Relaxed structures from a DFT study of one Na atom on free-standing monolayer h-BN with a 21.8° tilt boundary of pentagons and heptagons, with B-B bonds

They can include metastable forms and reference structures, such as a clean host or a free molecule. Learned potentials proposed many of the starting structures, and made any amorphous part.

A slab (B48N48Na, net moment 1 μB), relaxed in r2SCAN+rVV10:
97
Lattice="13.252 0 0 0 19.331 0 0 0 14" pbc="T T F"
N 3.426 9.648 4.691
N 10.052 9.648 4.702
B 4.289 8.541 4.824
B 10.914 8.541 4.833
B 4.289 10.755 4.818
B 10.914 10.755 4.827
N 5.662 8.934 4.874
N 12.287 8.934 4.878
N 5.662 10.363 4.87
N 12.287 10.363 4.874
B 2.032 9.648 4.95
B 8.657 9.648 4.96
N 3.797 12.045 5.042
N 3.797 7.253 5.056
N 10.423 7.253 5.066
B 0.053 7.965 5.105
B 6.679 7.964 5.107
N 1.463 8.287 5.109
N 8.089 8.286 5.118
N 1.463 11.01 5.102
N 8.089 11.011 5.112
B 0.053 11.332 5.097
B 6.679 11.333 5.098
N 10.423 12.045 5.054
B 2.372 7.127 5.204
B 8.997 7.124 5.213
B 2.372 12.171 5.191
B 8.997 12.173 5.202
B 4.773 6.243 5.332
B 11.397 6.243 5.341
N 6.185 6.588 5.301
N 12.81 6.59 5.305
N 6.185 12.71 5.287
N 12.81 12.709 5.291
B 4.773 13.055 5.316
B 11.397 13.056 5.326
B 0.49 5.516 5.549
B 7.116 5.512 5.548
N 1.902 5.793 5.489
N 8.528 5.789 5.497
N 1.902 13.506 5.473
N 8.528 13.509 5.482
B 0.49 13.782 5.533
B 7.116 13.787 5.533
N 4.291 14.37 5.637
B 2.856 4.727 5.728
B 9.48 4.721 5.74
N 4.291 4.929 5.655
N 10.917 4.927 5.667
N 10.917 14.372 5.651
B 2.856 14.572 5.71
B 9.48 14.577 5.725
N 0.021 4.175 5.843
N 6.648 4.17 5.835
N 0.021 15.123 5.827
N 6.648 15.128 5.82
B 5.242 3.863 5.897
B 11.868 3.864 5.907
B 5.242 15.435 5.882
B 11.868 15.434 5.892
B 0.957 3.123 6.131
B 7.578 3.112 6.134
N 2.377 3.421 6.084
N 9.003 3.414 6.102
N 2.377 15.878 6.068
N 9.003 15.884 6.088
B 0.957 16.175 6.116
B 7.578 16.186 6.121
N 4.777 2.528 6.2
N 11.405 2.525 6.212
N 4.777 16.77 6.188
N 11.405 16.773 6.201
B 5.689 1.388 6.393
B 12.32 1.388 6.393
N 0.475 1.773 6.431
N 7.093 1.771 6.442
B 3.352 2.398 6.373
B 9.978 2.392 6.395
B 3.352 16.899 6.361
B 9.978 16.905 6.384
N 0.475 17.524 6.421
N 7.093 17.526 6.433
B 5.689 17.909 6.386
B 12.32 17.909 6.386
N 5.138 19.314 6.532
N 11.774 19.314 6.528
B 1.471 0.812 6.758
B 8.075 0.801 6.834
N 2.868 1.159 6.823
N 2.868 18.137 6.816
B 1.471 18.484 6.753
B 8.075 18.494 6.83
B 3.701 19.313 6.763
B 10.332 19.313 6.753
N 9.504 1.156 6.874
N 9.504 18.139 6.868
Na 8.861 19.309 9.309

A slab (B48N48Na, net moment 1 μB), relaxed in r2SCAN+rVV10:
97
Lattice="13.252 0 0 0 19.331 0 0 0 14" pbc="T T F"
N 3.404 9.667 4.875
N 10.03 9.667 4.862
B 4.267 8.559 4.997
B 10.894 8.559 4.984
N 5.64 8.951 5.043
N 12.266 8.951 5.037
N 5.64 10.381 5.046
N 12.266 10.381 5.043
B 4.266 10.774 5.003
B 10.893 10.773 4.994
B 2.009 9.666 5.129
B 8.635 9.666 5.118
N 3.775 7.269 5.222
N 10.401 7.268 5.204
N 3.775 12.062 5.235
N 10.401 12.062 5.222
B 0.031 7.981 5.263
B 6.657 7.981 5.262
N 1.441 8.303 5.278
N 8.067 8.302 5.267
N 1.441 11.028 5.285
N 8.067 11.028 5.277
B 0.032 11.35 5.272
B 6.657 11.35 5.273
N 12.789 6.603 5.448
B 2.349 7.141 5.368
B 8.976 7.141 5.353
B 2.349 12.19 5.381
B 8.976 12.189 5.369
B 4.749 6.256 5.491
B 11.377 6.258 5.475
N 6.162 6.603 5.455
N 6.163 12.726 5.473
N 12.789 12.727 5.465
B 4.75 13.074 5.509
B 11.377 13.072 5.494
N 1.88 5.804 5.645
N 8.506 5.805 5.632
B 0.469 5.527 5.694
B 7.094 5.528 5.696
N 1.88 13.525 5.664
N 8.506 13.525 5.652
B 0.469 13.802 5.713
B 7.094 13.801 5.716
N 4.269 4.94 5.814
N 10.895 4.94 5.792
N 4.269 14.389 5.835
N 10.895 14.389 5.812
B 2.833 4.735 5.888
B 9.46 4.738 5.867
B 2.833 14.594 5.908
B 9.46 14.591 5.887
B 11.847 3.879 6.036
N 0 4.184 5.981
N 6.626 4.188 5.991
N 0 15.145 6
N 6.626 15.142 6.011
B 5.219 3.875 6.058
B 5.219 15.455 6.077
B 11.847 15.451 6.054
N 2.354 3.43 6.25
N 8.982 3.431 6.23
N 8.982 15.899 6.248
N 11.38 2.541 6.343
B 0.934 3.131 6.29
B 7.56 3.136 6.284
N 2.355 15.9 6.268
B 0.934 16.199 6.306
B 7.56 16.195 6.3
N 4.758 2.539 6.367
N 4.758 16.791 6.382
N 11.38 16.79 6.356
B 12.298 1.417 6.549
B 3.329 2.404 6.549
B 9.954 2.413 6.53
B 9.954 16.919 6.542
B 5.668 1.4 6.563
N 0.445 1.791 6.618
N 7.08 1.787 6.597
B 3.329 16.927 6.563
N 0.445 17.541 6.628
N 7.08 17.545 6.606
B 5.668 17.931 6.571
B 12.299 17.915 6.556
N 5.125 0.001 6.714
N 11.752 0.001 6.762
B 8.072 0.831 6.94
B 8.072 18.503 6.945
B 3.682 0.001 6.959
B 10.3 0.001 6.966
B 1.444 0.823 7.016
N 2.855 1.176 7.024
N 9.474 1.18 7.008
N 2.855 18.158 7.032
N 9.474 18.154 7.014
B 1.444 18.511 7.02
Na 13.067 0.008 9.138

A slab (B48N48Na, net moment 1 μB), relaxed in r2SCAN+rVV10:
97
Lattice="13.252 0 0 0 19.331 0 0 0 14" pbc="T T F"
Na 8.612 19.297 5.086
N 3.426 9.656 6.769
N 10.052 9.656 6.77
B 4.289 8.549 6.899
B 10.915 8.549 6.902
N 5.662 8.941 6.947
N 12.288 8.942 6.95
N 5.662 10.37 6.947
N 12.288 10.37 6.949
B 4.289 10.763 6.899
B 10.915 10.763 6.9
B 2.032 9.656 7.032
B 8.658 9.656 7.032
N 3.797 7.261 7.133
N 10.423 7.261 7.135
N 3.797 12.051 7.133
N 10.423 12.051 7.133
B 0.053 7.974 7.182
B 6.679 7.974 7.181
N 1.463 8.295 7.19
N 8.089 8.295 7.19
N 1.463 11.017 7.189
N 8.089 11.017 7.188
B 0.053 11.338 7.181
B 6.679 11.338 7.18
B 2.372 7.135 7.285
B 8.998 7.135 7.286
B 2.372 12.177 7.284
B 8.998 12.177 7.283
B 4.772 6.252 7.414
B 11.398 6.252 7.415
N 6.185 6.598 7.381
N 12.811 6.598 7.382
N 6.185 12.714 7.379
N 12.811 12.714 7.38
B 4.772 13.06 7.413
B 11.398 13.06 7.412
B 0.49 5.525 7.632
B 7.116 5.526 7.633
N 1.902 5.802 7.573
N 8.528 5.802 7.575
N 1.902 13.51 7.572
N 8.528 13.511 7.572
B 0.49 13.787 7.63
B 7.116 13.786 7.631
N 4.291 4.938 7.743
N 10.917 4.938 7.745
N 4.291 14.374 7.742
N 10.917 14.374 7.742
B 2.855 4.736 7.814
B 9.482 4.736 7.817
B 2.855 14.576 7.813
B 9.482 14.576 7.814
N 0.021 4.185 7.927
N 6.647 4.186 7.931
N 0.021 15.127 7.925
N 6.647 15.126 7.929
B 5.242 3.875 7.991
B 11.868 3.875 7.991
B 5.242 15.436 7.99
B 11.868 15.437 7.989
B 0.955 3.132 8.217
B 7.581 3.134 8.225
N 2.376 3.429 8.171
N 9.002 3.43 8.177
N 2.376 15.883 8.171
N 9.002 15.883 8.175
B 0.955 16.18 8.216
B 7.581 16.178 8.224
N 4.778 2.538 8.295
N 11.404 2.538 8.298
N 4.778 16.774 8.295
N 11.404 16.774 8.297
B 5.688 1.397 8.485
B 12.314 1.396 8.483
N 0.471 1.781 8.516
N 7.097 1.784 8.524
B 3.35 2.407 8.46
B 9.977 2.408 8.468
B 3.35 16.904 8.46
B 9.977 16.904 8.467
N 0.471 17.531 8.515
N 7.097 17.528 8.524
B 5.688 17.915 8.484
B 12.314 17.916 8.483
N 5.139 19.321 8.618
N 11.764 19.321 8.621
B 1.468 0.82 8.841
B 8.095 0.82 8.838
B 1.468 18.492 8.841
B 8.095 18.492 8.839
B 3.698 19.321 8.846
N 2.866 1.166 8.902
N 9.494 1.167 8.914
N 2.866 18.145 8.903
N 9.494 18.144 8.914
B 10.325 19.321 8.857

A slab (B48N48Na, net moment 1 μB), relaxed in r2SCAN+rVV10:
97
Lattice="13.252 0 0 0 19.331 0 0 0 14" pbc="T T F"
Na 1.98 19.306 5.08
N 3.402 9.646 6.769
N 10.028 9.646 6.768
B 4.265 8.541 6.909
B 10.891 8.541 6.909
N 5.638 10.362 6.94
N 12.264 10.362 6.941
B 4.265 10.754 6.889
B 10.891 10.754 6.889
N 5.638 8.933 6.953
N 12.264 8.933 6.954
B 2.007 9.648 7.031
B 8.634 9.648 7.03
N 3.773 12.045 7.111
N 10.399 12.045 7.111
N 3.773 7.254 7.152
N 10.399 7.255 7.152
B 0.029 7.967 7.193
B 6.655 7.967 7.192
N 1.439 8.288 7.199
N 8.065 8.288 7.198
N 1.439 11.01 7.178
N 8.065 11.01 7.176
B 0.029 11.332 7.167
B 6.655 11.332 7.166
B 2.347 7.129 7.302
B 8.973 7.129 7.301
B 2.347 12.171 7.264
B 8.974 12.171 7.262
B 4.748 6.247 7.435
B 11.374 6.247 7.436
N 6.16 6.593 7.399
N 12.787 6.593 7.401
N 6.16 12.709 7.356
N 12.787 12.708 7.358
B 4.748 13.055 7.387
B 11.374 13.054 7.388
N 1.878 13.505 7.547
N 8.504 13.506 7.544
N 1.878 5.796 7.596
N 8.504 5.796 7.594
B 0.466 13.781 7.606
B 7.092 13.782 7.602
B 0.466 5.521 7.654
B 7.092 5.52 7.651
N 4.267 14.37 7.713
N 10.893 14.37 7.713
B 2.831 4.731 7.838
B 9.457 4.731 7.837
N 4.267 4.933 7.766
N 10.893 4.934 7.767
B 2.831 14.571 7.787
B 9.457 14.571 7.784
N 6.623 4.18 7.947
N 6.623 15.122 7.897
N 13.249 15.121 7.904
B 5.218 3.87 8.01
B 11.844 3.87 8.012
N 13.249 4.182 7.952
B 5.218 15.432 7.962
B 11.844 15.431 7.964
N 2.352 15.877 8.149
N 8.978 15.878 8.142
B 0.931 3.128 8.242
B 7.557 3.126 8.234
N 2.352 3.424 8.197
N 8.978 3.424 8.191
B 0.93 16.172 8.2
B 7.557 16.175 8.19
N 4.754 2.532 8.312
N 11.38 2.532 8.311
N 4.754 16.768 8.275
N 11.38 16.768 8.273
B 3.327 16.897 8.446
B 9.952 16.898 8.438
B 5.663 1.389 8.489
B 12.289 1.389 8.492
N 0.447 1.776 8.535
N 7.073 1.773 8.526
B 3.327 2.401 8.482
B 9.952 2.4 8.476
N 0.446 17.521 8.507
N 7.073 17.524 8.497
B 5.663 17.909 8.468
B 12.289 17.908 8.471
N 5.114 19.313 8.617
N 11.741 19.313 8.615
B 1.445 0.81 8.842
B 8.069 0.811 8.845
B 1.445 18.483 8.828
B 8.069 18.482 8.83
B 10.299 19.312 8.843
N 2.843 1.157 8.92
N 9.468 1.157 8.91
N 2.843 18.135 8.899
N 9.468 18.136 8.888
B 3.675 19.312 8.853

A slab (B48N48Na, net moment 1 μB), relaxed in r2SCAN+rVV10:
97
Lattice="13.252 0 0 0 19.331 0 0 0 14" pbc="T T F"
Na 2.075 19.307 5.079
N 3.409 9.665 6.773
N 10.035 9.665 6.774
B 4.272 8.558 6.903
B 10.898 8.558 6.905
B 4.272 10.771 6.905
B 10.898 10.771 6.905
N 5.645 8.95 6.952
N 12.271 8.95 6.953
B 2.015 9.665 7.036
B 8.641 9.665 7.037
N 5.645 10.379 6.953
N 12.271 10.379 6.953
N 3.78 7.269 7.136
N 10.406 7.27 7.139
N 3.78 12.06 7.139
N 10.406 12.06 7.139
B 0.036 7.982 7.186
B 6.662 7.982 7.185
N 1.446 8.304 7.194
N 8.072 8.304 7.194
N 1.446 11.026 7.195
N 8.072 11.026 7.194
B 0.036 11.347 7.187
B 6.662 11.347 7.186
B 2.355 7.143 7.288
B 8.981 7.144 7.289
B 2.355 12.186 7.291
B 8.981 12.186 7.289
B 4.755 6.261 7.416
B 11.381 6.261 7.419
N 6.168 6.607 7.384
N 12.794 6.607 7.386
N 6.168 12.722 7.385
N 12.794 12.722 7.387
B 4.755 13.068 7.419
B 11.381 13.068 7.42
B 0.473 5.534 7.637
B 7.099 5.534 7.634
N 1.885 5.81 7.577
N 8.511 5.81 7.577
N 1.885 13.519 7.58
N 8.511 13.519 7.578
B 0.473 13.795 7.638
B 7.099 13.795 7.636
N 4.274 4.946 7.746
N 10.9 4.947 7.748
N 4.274 14.383 7.749
N 10.9 14.383 7.749
B 2.838 4.744 7.819
B 9.464 4.745 7.819
B 2.838 14.585 7.822
B 9.464 14.585 7.82
N 0.004 4.195 7.935
N 6.63 4.194 7.93
N 0.004 15.134 7.937
N 6.63 15.135 7.932
B 5.225 3.883 7.993
B 11.851 3.884 7.996
B 5.225 15.446 7.996
B 11.851 15.445 7.997
B 0.938 3.142 8.228
B 7.564 3.14 8.22
N 2.359 3.438 8.18
N 8.985 3.438 8.176
N 2.359 15.891 8.182
N 8.985 15.891 8.177
B 0.938 16.187 8.23
B 7.564 16.189 8.222
N 4.761 2.547 8.302
N 11.387 2.547 8.3
N 4.761 16.782 8.303
N 11.387 16.782 8.301
B 5.671 1.405 8.488
B 12.296 1.406 8.49
N 0.454 1.792 8.529
N 7.08 1.789 8.52
B 3.334 2.417 8.472
B 9.959 2.416 8.466
B 3.334 16.913 8.474
B 9.959 16.913 8.467
N 0.454 17.537 8.53
N 7.08 17.54 8.521
B 5.671 17.924 8.489
B 12.296 17.924 8.491
N 5.121 -0.001 8.627
N 11.748 -0.001 8.624
B 1.452 0.829 8.845
B 8.076 0.829 8.847
B 1.452 18.501 8.846
B 8.077 18.501 8.848
B 3.682 -0.001 8.863
B 10.307 -0.001 8.852
N 2.85 1.176 8.919
N 9.475 1.175 8.908
N 2.851 18.153 8.921
N 9.475 18.154 8.909
